Relaxed structures from a DFT study of the Σ17 (530)[001] symmetric tilt grain boundary in rock-salt MgO

They can include metastable forms and reference structures, such as a clean host or a free molecule. Learned potentials proposed many of the starting structures, and made any amorphous part.

One form of the boundary (81 Mg and 81 O atoms), relaxed in r2SCAN:
162
Lattice="4.2038 0 0 0 12.256 0 -2.1019 -1.788 32.1393" pbc="T T T"
Mg 1.051 9.916 0.165
O 3.153 9.915 0.165
O 1.051 5.221 0.549
Mg 3.153 5.223 0.547
Mg 1.051 0.543 0.905
O 3.153 0.541 0.902
O 1.051 8.118 1.239
Mg 3.153 8.118 1.24
Mg 1.051 3.416 1.658
O 3.153 3.418 1.655
O 1.051 10.991 1.983
Mg 3.153 10.99 1.982
Mg 1.051 6.307 2.322
O 3.153 6.309 2.321
O 1.051 1.629 2.722
Mg 3.153 1.624 2.714
Mg 1.051 9.202 3.048
O 3.153 9.203 3.052
O 1.051 4.502 3.44
Mg 3.153 4.508 3.433
Mg 1.051 -0.179 3.767
O 3.153 -0.192 3.757
O 1.051 7.398 4.088
Mg 3.153 7.408 4.093
O 3.153 2.713 4.64
Mg 1.051 2.711 4.661
O 1.051 10.253 4.936
Mg 3.153 10.25 4.954
Mg 1.051 5.625 5.191
O 3.153 5.634 5.178
O 1.051 0.89 5.536
Mg 3.153 0.852 5.499
Mg 1.051 8.424 5.866
O 3.153 8.455 5.899
Mg 3.153 3.957 6.325
O 1.051 3.912 6.35
Mg 1.051 11.491 6.61
O 3.153 11.469 6.615
Mg 3.153 6.76 6.938
O 1.051 6.778 6.982
O 3.153 5.029 8.049
Mg 1.051 5.053 8.04
O 1.051 11.163 8.563
Mg 3.153 11.187 8.572
O 3.153 0.656 9.63
Mg 1.051 0.638 9.673
O 1.051 5.346 9.995
Mg 3.153 5.368 10
O 3.153 10.047 10.262
Mg 1.051 10.093 10.287
O 1.051 2.333 10.713
Mg 3.153 2.302 10.745
Mg 1.051 6.986 11.108
O 3.153 7.024 11.071
O 1.051 -0.487 11.435
Mg 3.153 -0.496 11.423
Mg 1.051 4.128 11.656
O 3.153 4.131 11.674
Mg 3.153 8.845 11.949
O 1.051 8.848 11.97
Mg 1.051 1.287 12.519
O 3.153 1.277 12.525
Mg 3.153 5.955 12.84
O 1.051 5.941 12.85
Mg 1.051 10.645 13.18
O 3.153 10.639 13.174
O 1.051 3.081 13.558
Mg 3.153 3.079 13.564
Mg 1.051 7.759 13.891
O 3.153 7.765 13.883
O 1.051 0.189 14.296
Mg 3.153 0.188 14.296
Mg 1.051 4.868 14.626
O 3.153 4.87 14.626
O 1.051 9.555 14.953
Mg 3.153 9.551 14.951
Mg 1.051 1.995 15.372
O 3.153 1.993 15.374
O 1.051 6.675 15.7
Mg 3.153 6.678 15.697
O -1.051 -0.894 16.07
Mg 1.051 -0.894 16.07
Mg -1.051 3.79 16.443
O 1.051 3.793 16.439
O -1.051 8.475 16.765
Mg 1.051 8.473 16.767
Mg -1.051 0.917 17.188
O 1.051 0.913 17.186
O -1.051 5.598 17.514
Mg 1.051 5.6 17.513
Mg -1.051 10.28 17.843
O 1.051 10.279 17.843
Mg 1.051 2.709 18.248
O -1.051 2.704 18.256
Mg -1.051 7.389 18.575
O 1.051 7.387 18.581
O -1.051 -0.171 18.965
Mg 1.051 -0.177 18.959
Mg -1.051 4.513 19.299
O 1.051 4.527 19.289
O -1.051 9.191 19.615
Mg 1.051 9.182 19.62
Mg -1.051 1.623 20.191
O 1.051 1.62 20.169
O -1.051 6.337 20.465
Mg 1.051 6.34 20.483
Mg -1.051 10.964 20.717
O 1.051 10.955 20.704
Mg 1.051 3.482 21.031
O -1.051 3.444 21.068
O 1.051 8.135 21.427
Mg -1.051 8.166 21.394
O -1.051 0.421 21.877
Mg 1.051 0.375 21.852
Mg -1.051 5.1 22.139
O 1.051 5.122 22.144
O -1.051 9.812 22.509
Mg 1.051 9.83 22.466
Mg -1.051 -0.719 23.567
O 1.051 -0.695 23.576
O -1.051 5.439 24.09
Mg 1.051 5.415 24.099
Mg -1.051 3.708 25.201
O 1.051 3.69 25.157
O -1.051 -1.001 25.524
Mg 1.051 -1.023 25.529
Mg -1.051 6.511 25.815
O 1.051 6.556 25.789
O -1.051 2.013 26.241
Mg 1.051 2.044 26.273
Mg -1.051 9.616 26.641
O 1.051 9.578 26.603
Mg 1.051 4.843 26.949
O -1.051 4.834 26.961
Mg -1.051 0.218 27.185
O 1.051 0.215 27.203
O -1.051 7.755 27.499
Mg 1.051 7.757 27.478
Mg -1.051 3.06 28.046
O 1.051 3.07 28.051
Mg 1.051 10.647 28.373
O -1.051 10.66 28.383
Mg -1.051 5.96 28.707
O 1.051 5.966 28.7
O -1.051 1.265 29.087
Mg 1.051 1.266 29.092
Mg -1.051 8.844 29.425
O 1.051 8.839 29.418
O -1.051 4.159 29.818
Mg 1.051 4.161 29.817
Mg -1.051 -0.522 30.157
O 1.051 -0.523 30.156
O -1.051 7.05 30.484
Mg 1.051 7.052 30.481
Mg -1.051 2.35 30.899
O 1.051 2.35 30.9
O -1.051 9.927 31.237
Mg 1.051 9.925 31.234
Mg -1.051 5.245 31.592
O 1.051 5.247 31.591
O -1.051 0.553 31.974
Mg 1.051 0.552 31.974

One form of the boundary (84 Mg and 84 O atoms), relaxed in r2SCAN:
168
Lattice="4.2038 0 0 0 12.256 0 0 6.5306 31.3319" pbc="T T T"
O 1.051 3.784 0.203
Mg 3.153 3.783 0.203
Mg 1.051 11.342 0.543
O 3.153 11.343 0.55
O 1.051 6.671 0.886
Mg 3.153 6.675 0.892
Mg 1.051 1.996 1.237
O 3.153 1.999 1.24
O 1.051 9.557 1.656
Mg 3.153 9.552 1.658
Mg 1.051 4.856 2.009
O 3.153 4.854 2.017
O 1.051 12.425 2.291
Mg 3.153 12.437 2.302
Mg 1.051 7.768 2.656
O 3.153 7.773 2.665
O 1.051 3.093 3.17
Mg 3.153 3.081 3.177
Mg 1.051 10.639 3.48
O 3.153 10.64 3.487
O 1.051 5.956 3.742
Mg 3.153 5.977 3.752
Mg 1.051 1.248 3.978
O 3.153 1.262 4.006
Mg 3.153 8.943 4.707
O 1.051 8.954 4.699
Mg 1.051 4.207 5.062
O 3.153 4.204 5.064
O 1.051 11.831 5.196
Mg 3.153 11.859 5.199
Mg 1.051 7.083 5.367
O 3.153 7.1 5.395
O 1.051 2.757 6.58
Mg 3.153 2.751 6.592
O 3.153 10.137 6.637
Mg 1.051 10.154 6.642
O 1.051 5.583 6.722
Mg 3.153 5.613 6.721
Mg 1.051 13.054 6.754
O 3.153 13.063 6.763
Mg 1.051 6.93 8.189
O 3.153 6.94 8.179
O 1.051 11.715 8.227
Mg 3.153 11.745 8.228
Mg 1.051 4.033 8.314
O 3.153 4.017 8.319
O 1.051 8.887 8.39
Mg 3.153 8.881 8.376
O 3.153 13.243 9.544
Mg 1.051 13.226 9.573
Mg 3.153 5.743 9.75
O 1.051 5.715 9.754
Mg 1.051 10.349 9.891
O 3.153 10.347 9.888
O 1.051 2.838 10.259
Mg 3.153 2.826 10.252
O 3.153 7.409 10.937
Mg 1.051 7.395 10.964
O 1.051 12.101 11.199
Mg 3.153 12.121 11.189
Mg 1.051 4.532 11.472
O 3.153 4.532 11.466
O 1.051 9.238 11.78
Mg 3.153 9.226 11.774
Mg 1.051 13.919 12.279
O 3.153 13.924 12.27
Mg 3.153 6.33 12.649
O 1.051 6.318 12.658
Mg 1.051 11.003 12.933
O 3.153 11.001 12.926
Mg 3.153 3.447 13.292
O 1.051 3.453 13.294
Mg 1.051 8.14 13.712
O 3.153 8.144 13.709
O 1.051 12.818 14.046
Mg 3.153 12.823 14.041
Mg 1.051 5.24 14.415
O 3.153 5.239 14.409
O 1.051 9.932 14.743
Mg 3.153 9.931 14.743
Mg 1.051 14.625 15.128
O 3.153 14.627 15.129
O 1.051 7.054 15.508
Mg 3.153 7.055 15.503
Mg 1.051 11.731 15.829
O 3.153 11.732 15.824
O 1.051 4.16 16.203
Mg 3.153 4.162 16.204
Mg 1.051 8.856 16.589
O 3.153 8.854 16.589
O 1.051 13.547 16.923
Mg 3.153 13.547 16.917
Mg 1.051 5.964 17.291
O 3.153 5.969 17.286
O 1.051 10.643 17.623
Mg 3.153 10.646 17.62
Mg 1.051 15.339 18.04
O 3.153 15.333 18.038
O 1.051 7.785 18.405
Mg 3.153 7.783 18.399
Mg 1.051 12.456 18.683
O 3.153 12.469 18.673
O 1.051 4.862 19.062
Mg 3.153 4.868 19.053
O 3.153 9.548 19.552
Mg 1.051 9.561 19.558
O 1.051 14.254 19.866
Mg 3.153 14.255 19.86
Mg 1.051 6.666 20.143
O 3.153 6.686 20.133
O 1.051 11.378 20.395
Mg 3.153 11.391 20.367
O 3.153 15.949 21.073
Mg 1.051 15.961 21.08
O 1.051 8.439 21.444
Mg 3.153 8.437 21.441
Mg 1.051 13.043 21.582
O 3.153 13.072 21.578
O 1.051 5.543 21.788
Mg 3.153 5.561 21.759
O 3.153 9.899 22.942
Mg 1.051 9.905 22.956
O 1.051 14.769 23.013
Mg 3.153 14.754 23.018
Mg 1.051 7.042 23.104
O 3.153 7.072 23.105
Mg 3.153 11.856 23.142
O 1.051 11.846 23.153
O 1.051 5.723 24.568
Mg 3.153 5.733 24.577
Mg 1.051 13.174 24.611
O 3.153 13.203 24.61
O 1.051 8.649 24.695
Mg 3.153 8.633 24.69
Mg 1.051 16.035 24.74
O 3.153 16.029 24.752
O 1.051 11.687 25.937
Mg 3.153 11.704 25.965
Mg 1.051 6.927 26.133
O 3.153 6.956 26.136
O 1.051 14.583 26.268
Mg 3.153 14.58 26.27
Mg 1.051 9.843 26.625
O 3.153 9.832 26.633
O 1.051 17.524 27.326
Mg 3.153 17.539 27.353
Mg 1.051 12.809 27.58
O 3.153 12.83 27.59
O 1.051 8.147 27.845
Mg 3.153 8.147 27.852
Mg 1.051 15.705 28.155
O 3.153 15.693 28.162
O 1.051 11.014 28.667
Mg 3.153 11.018 28.676
Mg 1.051 6.349 29.03
O 3.153 6.362 29.041
O 1.051 13.932 29.315
Mg 3.153 13.931 29.322
Mg 1.051 9.234 29.674
O 3.153 9.229 29.676
O 1.051 16.788 30.092
Mg 3.153 16.791 30.095
Mg 1.051 12.111 30.44
O 3.153 12.116 30.446
O 1.051 7.443 30.782
Mg 3.153 7.445 30.789
Mg 1.051 15.004 31.129
O 3.153 15.003 31.129

One form of the boundary (82 Mg and 82 O atoms), relaxed in r2SCAN:
164
Lattice="4.2038 0 0 0 12.256 0 0 2.6733 30.6055" pbc="T T T"
O 1.051 3.788 0.187
Mg 3.153 3.783 0.185
O 3.153 11.358 0.548
Mg 1.051 11.353 0.55
O 1.051 6.662 0.898
Mg 3.153 6.665 0.894
Mg 1.051 1.985 1.262
O 3.153 1.978 1.258
O 1.051 9.565 1.606
Mg 3.153 9.561 1.602
Mg 1.051 4.865 2.013
O 3.153 4.872 2.01
O 1.051 12.422 2.365
Mg 3.153 12.425 2.359
O 3.153 7.738 2.659
Mg 1.051 7.751 2.667
O 1.051 3.085 3.039
Mg 3.153 3.08 3.03
Mg 1.051 10.642 3.517
O 3.153 10.655 3.51
O 1.051 5.947 3.836
Mg 3.153 5.948 3.831
Mg 1.051 1.278 4.111
O 3.153 1.259 4.101
O 1.051 8.832 4.386
Mg 3.153 8.82 4.36
Mg 1.051 4.228 5.04
O 3.153 4.241 5.034
O 1.051 11.758 5.394
Mg 3.153 11.76 5.39
Mg 1.051 7.144 5.555
O 3.153 7.116 5.55
Mg 3.153 2.375 5.736
O 1.051 2.393 5.765
Mg 1.051 10.259 6.867
O 3.153 10.265 6.851
O 1.051 5.408 6.97
Mg 3.153 5.421 6.973
O 3.153 0.842 7.066
Mg 1.051 0.872 7.064
O 1.051 8.326 7.137
Mg 3.153 8.316 7.123
O 1.051 2.172 8.544
Mg 3.153 2.163 8.551
O 3.153 6.95 8.576
Mg 1.051 6.979 8.576
O 1.051 11.497 8.639
Mg 3.153 11.517 8.634
Mg 1.051 4.12 8.673
O 3.153 4.126 8.683
O 1.051 8.446 9.917
Mg 3.153 8.43 9.944
O 3.153 0.927 10.1
Mg 1.051 0.956 10.098
O 1.051 5.549 10.227
Mg 3.153 5.553 10.229
Mg 1.051 10.297 10.571
O 3.153 10.308 10.581
O 1.051 2.6 11.304
Mg 3.153 2.585 11.333
Mg 1.051 7.32 11.553
O 3.153 7.298 11.562
O 1.051 11.98 11.808
Mg 3.153 11.979 11.814
Mg 1.051 4.422 12.119
O 3.153 4.434 12.126
O 1.051 9.11 12.644
Mg 3.153 9.104 12.654
Mg 1.051 1.518 13.003
O 3.153 1.505 13.014
O 1.051 6.191 13.284
Mg 3.153 6.193 13.291
Mg 1.051 10.89 13.64
O 3.153 10.895 13.642
O 1.051 3.336 14.065
Mg 3.153 3.333 14.069
Mg 1.051 8.013 14.413
O 3.153 8.008 14.419
O 1.051 12.68 14.752
Mg 3.153 12.677 14.759
Mg 1.051 5.119 15.098
O 3.153 5.12 15.098
O 1.051 9.809 15.508
Mg 3.153 9.81 15.508
Mg 1.051 2.252 15.847
O 3.153 2.25 15.854
O 1.051 6.922 16.186
Mg 3.153 6.917 16.193
Mg 1.051 11.596 16.537
O 3.153 11.594 16.541
O 1.051 4.034 16.963
Mg 3.153 4.04 16.966
Mg 1.051 8.737 17.314
O 3.153 8.738 17.322
O 1.051 13.424 17.592
Mg 3.153 13.411 17.603
Mg 1.051 5.825 17.952
O 3.153 5.82 17.962
O 1.051 10.495 18.48
Mg 3.153 10.507 18.487
O 3.153 2.949 18.798
Mg 1.051 2.95 18.791
O 1.051 7.631 19.043
Mg 3.153 7.61 19.053
Mg 1.051 12.344 19.273
O 3.153 12.329 19.301
O 1.051 4.621 20.024
Mg 3.153 4.632 20.034
Mg 1.051 9.376 20.377
O 3.153 9.38 20.379
O 1.051 14.003 20.505
Mg 3.153 13.973 20.507
Mg 1.051 6.499 20.661
O 3.153 6.483 20.688
O 1.051 10.803 21.922
Mg 3.153 10.809 21.932
Mg 1.051 3.413 21.971
O 3.153 3.432 21.966
O 1.051 7.979 22.03
Mg 3.153 7.951 22.029
Mg 1.051 12.766 22.054
O 3.153 12.757 22.061
Mg 1.051 6.614 23.483
O 3.153 6.603 23.468
O 1.051 14.088 23.54
Mg 3.153 14.057 23.541
Mg 1.051 9.508 23.632
O 3.153 9.522 23.636
Mg 3.153 4.67 23.738
O 1.051 4.664 23.755
O 3.153 12.537 24.84
Mg 1.051 12.554 24.869
O 1.051 7.813 25.055
Mg 3.153 7.785 25.051
Mg 1.051 3.169 25.215
O 3.153 3.171 25.212
O 1.051 10.688 25.572
Mg 3.153 10.701 25.566
Mg 1.051 6.11 26.245
O 3.153 6.097 26.22
O 1.051 13.671 26.504
Mg 3.153 13.651 26.495
Mg 1.051 8.981 26.775
O 3.153 8.982 26.769
O 1.051 4.275 27.095
Mg 3.153 4.288 27.089
Mg 1.051 11.849 27.576
O 3.153 11.844 27.566
O 1.051 7.191 27.947
Mg 3.153 7.178 27.939
Mg 1.051 2.504 28.246
O 3.153 2.507 28.241
O 1.051 10.057 28.595
Mg 3.153 10.064 28.593
Mg 1.051 5.368 29.004
O 3.153 5.364 28.999
Mg 3.153 12.944 29.344
O 1.051 12.952 29.347
Mg 1.051 8.264 29.711
O 3.153 8.267 29.708
O 1.051 3.571 30.057
Mg 3.153 3.576 30.055
Mg 1.051 11.147 30.42
O 3.153 11.141 30.418

One form of the boundary (80 Mg and 80 O atoms), relaxed in r2SCAN:
160
Lattice="4.2038 0 0 0 12.256 0 0 2.1759 30.3323" pbc="T T T"
O 1.051 3.79 0.139
Mg 3.153 3.792 0.14
Mg 1.051 11.345 0.565
O 3.153 11.345 0.566
O 1.051 6.669 0.909
Mg 3.153 6.673 0.913
Mg 1.051 1.996 1.21
O 3.153 1.99 1.207
O 1.051 9.548 1.696
Mg 3.153 9.539 1.697
Mg 1.051 4.868 1.972
O 3.153 4.874 1.974
Mg 3.153 0.166 2.32
O 1.051 12.421 2.325
Mg 1.051 7.755 2.722
O 3.153 7.759 2.73
O 1.051 3.088 2.992
Mg 3.153 3.087 2.987
Mg 1.051 10.625 3.506
O 3.153 10.623 3.511
O 1.051 5.945 3.772
Mg 3.153 5.963 3.78
Mg 1.051 1.28 4.036
O 3.153 1.258 4.027
O 1.051 8.888 4.731
Mg 3.153 8.883 4.757
Mg 1.051 4.188 4.983
O 3.153 4.199 4.966
O 1.051 11.745 5.267
Mg 3.153 11.736 5.267
Mg 1.051 7.02 5.476
O 3.153 7.047 5.506
Mg 3.153 2.333 5.682
O 1.051 2.352 5.718
Mg 1.051 10.122 6.551
O 3.153 10.075 6.567
Mg 3.153 5.524 6.747
O 1.051 5.46 6.755
Mg 1.051 0.728 6.898
O 3.153 0.693 6.906
O 1.051 11.15 8.445
Mg 3.153 11.153 8.437
O 1.051 1.824 8.467
Mg 3.153 1.809 8.489
Mg 1.051 6.349 8.567
O 3.153 6.349 8.559
Mg 1.051 3.464 9.434
O 3.153 3.497 9.395
O 1.051 8.094 9.517
Mg 3.153 8.066 9.553
Mg 1.051 12.803 9.955
O 3.153 12.789 9.967
O 1.051 5.256 10.322
Mg 3.153 5.26 10.307
Mg 1.051 9.923 10.366
O 3.153 9.93 10.379
O 1.051 2.378 11.172
Mg 3.153 2.381 11.164
O 3.153 7.048 11.385
Mg 1.051 7.059 11.38
O 1.051 11.676 11.644
Mg 3.153 11.676 11.645
Mg 1.051 4.177 12.197
O 3.153 4.182 12.189
O 1.051 8.842 12.387
Mg 3.153 8.836 12.395
Mg 1.051 1.261 12.856
O 3.153 1.257 12.856
O 1.051 5.969 13.21
Mg 3.153 5.968 13.212
Mg 1.051 10.616 13.447
O 3.153 10.621 13.448
O 1.051 3.087 13.984
Mg 3.153 3.088 13.979
Mg 1.051 7.759 14.244
O 3.153 7.758 14.247
O 1.051 12.428 14.59
Mg 3.153 12.428 14.591
Mg 1.051 4.886 15.048
O 3.153 4.884 15.048
O 1.051 9.548 15.284
Mg 3.153 9.546 15.285
Mg 1.051 2.004 15.741
O 3.153 2.004 15.743
O 1.051 6.673 16.086
Mg 3.153 6.673 16.088
O 3.153 11.345 16.349
Mg 1.051 11.344 16.354
O 1.051 3.81 16.884
Mg 3.153 3.816 16.885
Mg 1.051 8.463 17.12
O 3.153 8.463 17.123
O 1.051 13.175 17.476
Mg 3.153 13.171 17.476
Mg 1.051 5.596 17.937
O 3.153 5.59 17.945
O 1.051 10.25 18.143
Mg 3.153 10.255 18.135
Mg 1.051 2.756 18.687
O 3.153 2.756 18.688
O 1.051 7.384 18.947
Mg 3.153 7.373 18.953
Mg 1.051 12.05 19.168
O 3.153 12.054 19.16
O 1.051 4.502 19.954
Mg 3.153 4.508 19.966
Mg 1.051 9.172 20.025
O 3.153 9.176 20.011
O 1.051 1.643 20.365
Mg 3.153 1.629 20.377
O 3.153 6.338 20.815
Mg 1.051 6.365 20.779
O 1.051 10.935 20.937
Mg 3.153 10.968 20.898
O 1.051 8.082 21.773
Mg 3.153 8.083 21.766
Mg 1.051 12.622 21.843
Mg 1.051 3.279 21.895
O 3.153 3.282 21.887
O 3.153 12.608 21.866
O 1.051 13.739 23.426
Mg 3.153 13.704 23.434
Mg 1.051 8.908 23.585
O 3.153 8.972 23.577
Mg 3.153 4.31 23.781
O 1.051 4.357 23.765
O 3.153 12.08 24.614
Mg 1.051 12.099 24.65
O 1.051 7.384 24.826
Mg 3.153 7.412 24.856
Mg 1.051 2.695 25.065
O 3.153 2.687 25.066
Mg 3.153 10.244 25.349
O 1.051 10.233 25.366
Mg 1.051 5.549 25.575
O 3.153 5.544 25.601
O 1.051 13.174 26.305
Mg 3.153 13.152 26.296
Mg 1.051 8.469 26.552
O 3.153 8.487 26.561
O 1.051 3.808 26.822
Mg 3.153 3.807 26.826
Mg 1.051 11.345 27.345
O 3.153 11.344 27.34
O 1.051 6.673 27.603
Mg 3.153 6.677 27.61
Mg 1.051 2.01 28.012
O 3.153 2.011 28.008
O 1.051 9.558 28.359
Mg 3.153 9.564 28.361
Mg 1.051 4.893 28.635
O 3.153 4.884 28.637
O 1.051 12.442 29.126
Mg 3.153 12.436 29.122
Mg 1.051 7.759 29.42
O 3.153 7.763 29.423
O 1.051 3.087 29.767
Mg 3.153 3.087 29.767
Mg 1.051 10.64 30.193
O 3.153 10.642 30.194
